Relaxed structures from a DFT study of Bi on Ge's site at the 30° Shockley partial in Ge (Fd-3m)

They can include metastable forms and reference structures, such as a clean host or a free molecule. Learned potentials proposed many of the starting structures, and made any amorphous part.

The defect in the dipole's cell (BiGe575, charge +1), relaxed in r2SCAN:
576
Lattice="21.4749 -19.7064 0.976 20.3655 19.7064 -0.8394 0 0 16.0607" pbc="T T T"
Ge 12.516 9.414 -0.33
Ge 28.77 10.255 -0.286
Ge 17.224 6.143 -0.16
Ge 26.488 6.97 -0.191
Ge 26.47 9.419 -0.201
Ge 14.855 10.229 -0.211
Ge 14.884 12.699 -0.186
Ge 17.277 3.686 -0.091
Ge 24.235 3.691 -0.076
Ge 24.184 6.145 -0.135
Ge 19.544 6.959 -0.132
Ge 19.525 9.416 -0.148
Ge 21.844 10.235 -0.146
Ge 21.853 12.693 -0.116
Ge 17.222 13.514 -0.124
Ge 24.168 13.515 -0.146
Ge 24.205 15.971 -0.079
Ge 21.935 2.861 -0.05
Ge 17.284 15.975 -0.046
Ge 19.624 16.807 -0.024
Ge 19.741 -0.418 0.09
Ge 15.198 0.403 0.074
Ge 22.038 0.406 0.068
Ge 28.934 0.518 0.137
Ge 19.886 -2.872 0.196
Ge 12.934 -0.431 0.154
Ge 12.969 -2.901 0.286
Ge 26.879 -2.879 0.291
Ge 29.323 -6.968 0.44
Ge 10.747 -6.302 0.456
Ge 10.741 -3.896 0.457
Ge 31.697 -3.661 0.54
Ge 8.41 -7.02 0.58
Ge 31.67 -6.145 0.556
Ge 6.142 -2.895 0.699
Ge 34.056 -2.845 0.887
Ge 6.204 -0.41 0.875
Ge 3.948 0.427 0.973
Ge 41.299 -0.427 1.106
Ge 39.016 0.417 1.166
Ge 4.233 2.885 1.201
Ge 34.259 -0.392 1.341
Ge 6.602 3.684 1.282
Ge 6.647 6.151 1.371
Ge 34.565 3.771 1.488
Ge 34.585 6.21 1.533
Ge 8.997 6.932 1.584
Ge 32.261 2.999 1.717
Ge 29.957 7.014 1.665
Ge 29.944 9.454 1.688
Ge 11.351 10.248 1.655
Ge 9.599 -0.654 1.791
Ge 11.434 2.808 1.755
Ge 13.754 3.667 1.834
Ge 13.713 6.132 1.751
Ge 27.658 6.181 1.812
Ge 16.04 6.956 1.831
Ge 16.031 9.419 1.811
Ge 25.311 10.232 1.817
Ge 25.313 12.68 1.842
Ge 18.454 2.861 1.941
Ge 25.405 2.872 1.933
Ge 20.765 3.682 1.946
Ge 27.69 3.732 1.886
Ge 20.71 6.138 1.885
Ge 23.021 6.959 1.874
Ge 23.001 9.412 1.858
Ge 18.359 10.235 1.856
Ge 18.377 12.696 1.887
Ge 20.702 13.517 1.901
Ge 20.756 15.975 1.975
Ge 23.077 16.807 1.954
Ge 16.284 -0.421 2.136
Ge 23.225 -0.421 2.076
Ge 30.096 -0.407 2.093
Ge 11.748 0.381 2.133
Ge 18.582 0.408 2.095
Ge 25.515 0.415 2.052
Ge 18.768 -16.816 2.186
Ge 21.09 -15.986 2.167
Ge 21.138 -13.528 2.245
Ge 21.062 -3.693 2.214
Ge 16.42 -2.877 2.227
Ge 23.373 -2.875 2.224
Ge 16.528 -12.685 2.301
Ge 23.465 -12.711 2.263
Ge 16.525 -10.236 2.329
Ge 23.478 -10.25 2.297
Ge 18.836 -9.42 2.291
Ge 25.808 -9.439 2.348
Ge 18.81 -6.966 2.28
Ge 25.792 -6.976 2.33
Ge 14.173 -6.165 2.345
Ge 21.123 -6.149 2.272
Ge 14.127 -3.711 2.291
Ge 28.076 -3.695 2.341
Ge 28.122 -6.161 2.417
Ge 9.582 -3.011 2.431
Ge 30.396 -2.844 2.429
Ge 32.246 0.644 2.362
Ge 30.493 -10.289 2.519
Ge 11.896 -9.457 2.452
Ge 11.882 -7.019 2.477
Ge 32.853 -6.978 2.596
Ge 7.255 -6.216 2.607
Ge 7.277 -3.778 2.652
Ge 35.197 -6.174 2.789
Ge 7.579 0.374 2.799
Ge 35.248 -3.707 2.877
Ge 37.614 -2.899 2.947
Ge 2.834 -0.427 2.973
Ge 0.552 0.416 3.032
Ge 37.898 -0.439 3.165
Ge 35.641 0.4 3.26
Ge 7.801 2.821 3.271
Ge 35.702 2.886 3.439
Ge 10.177 6.075 3.628
Ge 33.43 7.015 3.56
Ge 10.172 3.579 3.688
Ge 31.096 3.891 3.685
Ge 31.092 6.298 3.685
Ge 12.512 6.929 3.732
Ge 12.52 9.411 3.691
Ge 28.787 10.242 3.727
Ge 26.495 6.984 3.827
Ge 26.474 9.431 3.816
Ge 14.854 10.234 3.807
Ge 14.878 12.706 3.836
Ge 14.948 2.851 3.886
Ge 28.867 2.899 3.872
Ge 17.269 3.678 3.927
Ge 24.242 3.689 3.939
Ge 17.217 6.138 3.857
Ge 24.193 6.145 3.879
Ge 19.538 6.956 3.883
Ge 19.524 9.415 3.866
Ge 21.843 10.236 3.868
Ge 21.86 12.695 3.896
Ge 17.217 13.515 3.899
Ge 24.178 13.517 3.866
Ge 24.227 15.975 3.931
Ge 28.894 0.428 4.043
Ge 21.941 2.863 3.965
Ge 17.274 15.976 3.979
Ge 19.611 16.807 3.998
Ge 19.782 -0.416 4.096
Ge 26.632 -0.417 4.095
Ge 15.071 0.399 4.123
Ge 22.076 0.409 4.079
Ge 22.222 -16.818 4.167
Ge 17.638 -15.979 4.218
Ge 24.562 -15.988 4.193
Ge 17.591 -3.697 4.235
Ge 19.892 -2.87 4.21
Ge 12.764 -0.457 4.232
Ge 17.673 -13.522 4.288
Ge 24.619 -13.527 4.274
Ge 19.988 -12.702 4.262
Ge 26.959 -12.718 4.343
Ge 19.992 -10.243 4.295
Ge 15.368 -9.42 4.346
Ge 22.312 -9.428 4.301
Ge 15.344 -6.971 4.34
Ge 22.289 -6.97 4.289
Ge 24.611 -6.158 4.32
Ge 17.65 -6.15 4.289
Ge 24.553 -3.7 4.255
Ge 12.971 -2.904 4.308
Ge 26.867 -2.866 4.302
Ge 13.068 -10.261 4.427
Ge 26.985 -10.249 4.37
Ge 29.325 -9.44 4.495
Ge 29.334 -6.957 4.45
Ge 10.7 -6.171 4.481
Ge 31.674 -6.106 4.55
Ge 10.683 -3.709 4.489
Ge 31.691 -3.61 4.498
Ge 8.406 -7.018 4.596
Ge 6.186 -2.925 4.704
Ge 6.403 -0.459 4.821
Ge 34.081 -2.858 4.878
Ge 4.103 0.407 4.936
Ge 32.318 0.64 4.93
Ge 34.457 -0.423 5.244
Ge 41.236 -0.427 5.164
Ge 38.952 0.416 5.232
Ge 4.257 2.876 5.204
Ge 6.617 3.677 5.277
Ge 6.657 6.147 5.374
Ge 34.59 3.782 5.467
Ge 34.594 6.218 5.54
Ge 32.295 2.996 5.588
Ge 9.003 6.934 5.593
Ge 29.948 7.029 5.728
Ge 29.941 9.464 5.731
Ge 11.347 10.264 5.664
Ge 11.403 2.79 5.785
Ge 13.703 6.117 5.771
Ge 27.657 6.169 5.825
Ge 16.034 6.947 5.848
Ge 16.03 9.412 5.824
Ge 25.307 10.235 5.832
Ge 30.277 -0.366 5.943
Ge 13.737 3.647 5.855
Ge 27.695 3.716 5.87
Ge 20.711 6.139 5.897
Ge 23.022 6.959 5.884
Ge 22.999 9.413 5.872
Ge 18.359 10.229 5.871
Ge 18.383 12.691 5.899
Ge 25.306 12.681 5.863
Ge 20.708 13.515 5.913
Ge 18.458 2.863 5.954
Ge 25.407 2.871 5.953
Ge 20.766 3.684 5.959
Ge 20.765 15.974 5.982
Ge 23.09 16.808 5.96
Ge 16.318 -0.423 6.102
Ge 23.216 -0.419 6.117
Ge 18.605 0.409 6.079
Ge 25.504 0.415 6.093
Ge 18.759 -16.817 6.208
Ge 21.084 -15.983 6.189
Ge 21.06 -3.692 6.232
Ge 16.424 -2.877 6.233
Ge 23.37 -2.873 6.239
Ge 21.135 -13.524 6.263
Ge 16.535 -12.68 6.309
Ge 23.462 -12.703 6.281
Ge 16.528 -10.232 6.343
Ge 23.481 -10.241 6.313
Ge 18.839 -9.417 6.308
Ge 18.81 -6.964 6.3
Ge 25.805 -6.962 6.343
Ge 21.122 -6.148 6.29
Ge 14.133 -3.714 6.312
Ge 28.103 -3.666 6.341
Ge 11.573 0.355 6.257
Ge 11.897 -9.46 6.438
Ge 25.812 -9.428 6.365
Ge 11.886 -7.024 6.439
Ge 14.178 -6.167 6.352
Ge 28.138 -6.138 6.423
Ge 30.436 -2.804 6.416
Ge 30.495 -10.286 6.531
Ge 32.842 -6.955 6.601
Ge 7.247 -6.22 6.628
Ge 9.549 -2.999 6.58
Ge 7.254 -3.785 6.701
Ge 35.186 -6.164 6.812
Ge 35.233 -3.694 6.902
Ge 2.907 -0.424 6.929
Ge 7.392 0.412 6.924
Ge 37.593 -2.888 6.971
Ge 0.624 0.418 6.999
Ge 37.763 -0.419 7.226
Ge 9.528 -0.647 7.257
Ge 35.468 0.451 7.332
Ge 7.764 2.845 7.305
Ge 35.666 2.918 7.458
Ge 10.167 6.08 7.646
Ge 33.435 7.02 7.571
Ge 10.153 3.587 7.709
Ge 31.149 3.724 7.664
Ge 31.138 6.183 7.683
Ge 12.507 6.931 7.745
Ge 12.518 9.413 7.696
Ge 28.769 10.262 7.742
Ge 26.485 6.978 7.833
Ge 26.468 9.425 7.827
Ge 14.855 10.23 7.818
Ge 14.885 12.701 7.841
Ge 29.068 0.457 7.943
Ge 14.963 2.851 7.899
Ge 28.867 2.906 7.869
Ge 17.276 3.686 7.94
Ge 24.236 3.691 7.95
Ge 17.224 6.144 7.871
Ge 24.183 6.145 7.894
Ge 19.544 6.959 7.899
Ge 19.526 9.417 7.883
Ge 21.844 10.236 7.885
Ge 21.853 12.694 7.915
Ge 17.224 13.514 7.906
Ge 24.168 13.516 7.886
Ge 21.935 2.862 7.98
Ge 17.287 15.975 7.982
Ge 24.206 15.972 7.953
Ge 19.626 16.808 8.005
Ge 19.737 -0.418 8.12
Ge 26.762 -0.41 8.065
Ge 15.196 0.403 8.106
Ge 22.033 0.407 8.096
Ge 22.24 -16.817 8.173
Ge 17.623 -15.979 8.237
Ge 24.577 -15.989 8.197
Ge 19.886 -2.871 8.226
Ge 12.932 -0.43 8.184
Ge 17.665 -13.521 8.304
Ge 24.627 -13.528 8.281
Ge 19.984 -12.701 8.279
Ge 19.995 -10.243 8.31
Ge 22.315 -9.425 8.317
Ge 22.297 -6.966 8.303
Ge 17.64 -6.148 8.305
Ge 24.621 -6.15 8.333
Ge 17.583 -3.693 8.252
Ge 24.564 -3.69 8.264
Ge 12.969 -2.9 8.316
Ge 26.886 -2.863 8.303
Ge 26.968 -12.724 8.352
Ge 26.988 -10.253 8.382
Ge 13.052 -10.24 8.442
Ge 15.363 -9.425 8.362
Ge 15.334 -6.975 8.358
Ge 29.325 -9.438 8.507
Ge 29.33 -6.953 8.462
Ge 10.747 -6.3 8.486
Ge 10.74 -3.894 8.487
Ge 31.674 -3.598 8.509
Ge 8.409 -7.016 8.61
Ge 31.666 -6.098 8.566
Ge 6.143 -2.895 8.73
Ge 34.047 -2.838 8.906
Ge 6.204 -0.41 8.906
Ge 3.949 0.428 9.004
Ge 41.311 -0.427 9.131
Ge 39.032 0.42 9.184
Ge 4.234 2.886 9.231
Ge 34.3 -0.39 9.346
Ge 6.603 3.686 9.312
Ge 6.648 6.152 9.4
Ge 34.577 3.78 9.509
Ge 34.591 6.218 9.559
Ge 8.997 6.935 9.613
Ge 32.264 3.035 9.71
Ge 29.954 7.026 9.688
Ge 29.943 9.463 9.717
Ge 11.35 10.254 9.673
Ge 9.599 -0.654 9.823
Ge 11.434 2.808 9.785
Ge 13.713 6.133 9.781
Ge 27.66 6.181 9.825
Ge 16.031 9.42 9.841
Ge 25.312 10.232 9.847
Ge 13.753 3.668 9.865
Ge 27.693 3.732 9.87
Ge 20.711 6.138 9.916
Ge 16.04 6.957 9.862
Ge 23.022 6.959 9.903
Ge 23.001 9.413 9.889
Ge 18.359 10.236 9.887
Ge 18.376 12.697 9.918
Ge 25.313 12.681 9.873
Ge 20.702 13.517 9.933
Ge 30.114 -0.395 10.02
Ge 25.533 0.414 10.042
Ge 18.454 2.862 9.972
Ge 25.41 2.872 9.957
Ge 20.765 3.682 9.976
Ge 20.755 15.976 10.006
Ge 23.077 16.807 9.985
Ge 23.237 -0.419 10.091
Ge 18.581 0.408 10.125
Ge 18.773 -16.814 10.213
Ge 21.094 -15.984 10.197
Ge 21.065 -3.691 10.244
Ge 23.378 -2.872 10.249
Ge 16.283 -0.421 10.167
Ge 11.747 0.381 10.165
Ge 21.141 -13.525 10.274
Ge 16.533 -12.68 10.329
Ge 23.467 -12.708 10.293
Ge 23.481 -10.247 10.327
Ge 18.839 -9.416 10.321
Ge 18.813 -6.963 10.31
Ge 21.126 -6.146 10.301
Ge 14.128 -3.71 10.322
Ge 16.42 -2.875 10.257
Ge 32.269 0.667 10.278
Ge 16.528 -10.231 10.358
Ge 25.811 -9.435 10.377
Ge 25.798 -6.971 10.358
Ge 14.173 -6.163 10.374
Ge 28.128 -6.153 10.441
Ge 28.084 -3.686 10.352
Ge 30.403 -2.825 10.441
Ge 30.494 -10.286 10.544
Ge 11.897 -9.454 10.48
Ge 11.882 -7.016 10.506
Ge 9.582 -3.01 10.462
Ge 32.852 -6.969 10.599
Ge 7.255 -6.215 10.639
Ge 7.277 -3.777 10.683
Ge 35.196 -6.171 10.814
Ge 7.578 0.374 10.831
Ge 35.245 -3.702 10.894
Ge 37.615 -2.898 10.973
Ge 2.834 -0.427 11.005
Ge 0.551 0.417 11.064
Ge 37.928 -0.441 11.184
Ge 35.679 0.403 11.269
Ge 7.801 2.822 11.302
Ge 35.708 2.893 11.464
Ge 33.435 7.022 11.586
Ge 10.172 3.58 11.718
Ge 31.102 3.909 11.692
Ge 10.176 6.076 11.657
Ge 31.094 6.314 11.706
Ge 12.517 9.416 11.714
Ge 12.511 6.932 11.76
Ge 26.5 6.975 11.85
Ge 26.476 9.425 11.844
Ge 14.853 10.236 11.836
Ge 28.788 10.24 11.759
Ge 28.837 0.495 11.895
Ge 14.948 2.852 11.917
Ge 28.859 2.952 11.876
Ge 17.217 6.138 11.887
Ge 24.196 6.144 11.907
Ge 19.539 6.956 11.914
Ge 19.524 9.415 11.897
Ge 21.844 10.236 11.9
Ge 14.876 12.708 11.863
Ge 21.86 12.694 11.927
Ge 17.215 13.517 11.929
Ge 24.178 13.516 11.898
Ge 21.944 2.863 11.993
Ge 17.269 3.678 11.957
Ge 24.245 3.689 11.961
Ge 17.27 15.978 12.01
Ge 24.226 15.974 11.962
Ge 19.608 16.808 12.029
Ge 19.789 -0.414 12.122
Ge 26.614 -0.421 12.105
Ge 22.085 0.409 12.099
Ge 22.222 -16.818 12.197
Ge 17.645 -15.975 12.245
Ge 24.562 -15.989 12.223
Ge 19.895 -2.869 12.239
Ge 15.072 0.4 12.154
Ge 17.676 -13.517 12.316
Ge 24.619 -13.528 12.304
Ge 19.991 -12.7 12.291
Ge 19.994 -10.241 12.325
Ge 22.314 -9.427 12.331
Ge 22.291 -6.968 12.318
Ge 24.614 -6.158 12.348
Ge 17.652 -6.148 12.318
Ge 17.593 -3.695 12.264
Ge 24.556 -3.698 12.283
Ge 12.971 -2.903 12.339
Ge 26.877 -2.87 12.318
Ge 12.765 -0.456 12.263
Ge 26.959 -12.72 12.373
Ge 26.984 -10.251 12.399
Ge 15.371 -9.416 12.376
Ge 15.346 -6.968 12.37
Ge 13.071 -10.255 12.455
Ge 29.325 -9.443 12.523
Ge 29.333 -6.96 12.475
Ge 10.7 -6.172 12.512
Ge 10.683 -3.709 12.52
Ge 31.705 -3.637 12.498
Ge 8.407 -7.019 12.628
Ge 31.682 -6.129 12.568
Ge 6.185 -2.925 12.736
Ge 32.506 0.752 12.791
Ge 34.087 -2.866 12.907
Ge 6.401 -0.459 12.852
Ge 4.1 0.407 12.968
Ge 41.232 -0.427 13.197
Ge 4.256 2.875 13.235
Ge 34.53 -0.441 13.263
Ge 38.947 0.416 13.269
Ge 6.616 3.676 13.307
Ge 6.657 6.145 13.404
Ge 34.611 3.805 13.497
Ge 32.308 3.049 13.606
Ge 34.603 6.237 13.569
Ge 9.002 6.932 13.624
Ge 11.348 10.257 13.694
Ge 11.403 2.79 13.815
Ge 13.701 6.12 13.801
Ge 29.953 7.021 13.76
Ge 29.943 9.458 13.763
Ge 13.736 3.649 13.885
Ge 27.688 3.716 13.9
Ge 20.713 6.138 13.928
Ge 27.658 6.17 13.857
Ge 16.032 6.948 13.878
Ge 23.024 6.957 13.914
Ge 16.028 9.414 13.854
Ge 23 9.411 13.902
Ge 18.358 10.23 13.901
Ge 25.31 10.228 13.863
Ge 18.381 12.691 13.929
Ge 25.307 12.676 13.894
Ge 20.707 13.515 13.943
Bi 30.329 -0.354 14.021
Ge 18.46 2.862 13.983
Ge 25.4 2.876 13.983
Ge 20.769 3.683 13.988
Ge 20.762 15.974 14.013
Ge 23.087 16.808 13.99
Ge 16.322 -0.422 14.131
Ge 23.216 -0.42 14.142
Ge 18.611 0.409 14.107
Ge 25.503 0.421 14.114
Ge 18.756 -16.816 14.239
Ge 21.081 -15.985 14.22
Ge 21.133 -13.527 14.294
Ge 16.543 -12.671 14.339
Ge 23.459 -12.708 14.312
Ge 23.476 -10.248 14.343
Ge 18.842 -9.414 14.338
Ge 18.811 -6.961 14.33
Ge 21.124 -6.147 14.32
Ge 14.134 -3.714 14.343
Ge 21.062 -3.692 14.261
Ge 16.425 -2.877 14.263
Ge 23.373 -2.874 14.268
Ge 11.574 0.355 14.287
Ge 16.531 -10.225 14.373
Ge 25.807 -9.441 14.395
Ge 25.791 -6.979 14.374
Ge 14.179 -6.167 14.383
Ge 28.064 -3.704 14.377
Ge 11.898 -9.461 14.468
Ge 11.886 -7.025 14.47
Ge 28.125 -6.171 14.456
Ge 30.453 -3.04 14.493
Ge 30.494 -10.289 14.561
Ge 32.843 -6.964 14.632
Ge 9.549 -3 14.611
Ge 7.247 -6.223 14.66
Ge 7.254 -3.787 14.732
Ge 35.186 -6.169 14.843
Ge 35.232 -3.698 14.938
Ge 37.59 -2.887 15.003
Ge 2.901 -0.425 14.961
Ge 0.616 0.416 15.034
Ge 7.392 0.411 14.955
Ge 9.529 -0.648 15.286
Ge 37.75 -0.418 15.265
Ge 7.764 2.844 15.336
Ge 35.45 0.454 15.387
Ge 35.659 2.922 15.496
Ge 33.435 7.015 15.604
Ge 10.153 3.587 15.74
Ge 31.159 3.696 15.72
Ge 10.167 6.08 15.678
Ge 31.14 6.165 15.717
Ge 12.506 6.931 15.777
Ge 14.963 2.851 15.929
Ge 28.849 2.95 15.926
Ge 26.687 -0.43 16.12
Ge 22.236 -16.818 16.205
Ge 24.574 -15.992 16.227
Ge 17.62 -15.981 16.269
Ge 17.663 -13.521 16.336
Ge 24.625 -13.531 16.312
Ge 19.982 -12.703 16.31
Ge 19.992 -10.245 16.342
Ge 22.313 -9.429 16.348
Ge 22.293 -6.97 16.334
Ge 17.639 -6.149 16.336
Ge 17.584 -3.694 16.282
Ge 24.555 -3.697 16.297
Ge 26.965 -12.73 16.383
Ge 26.984 -10.259 16.414
Ge 15.362 -9.427 16.393
Ge 15.333 -6.976 16.388
Ge 24.615 -6.157 16.365
Ge 13.051 -10.243 16.473
Ge 29.322 -9.45 16.54
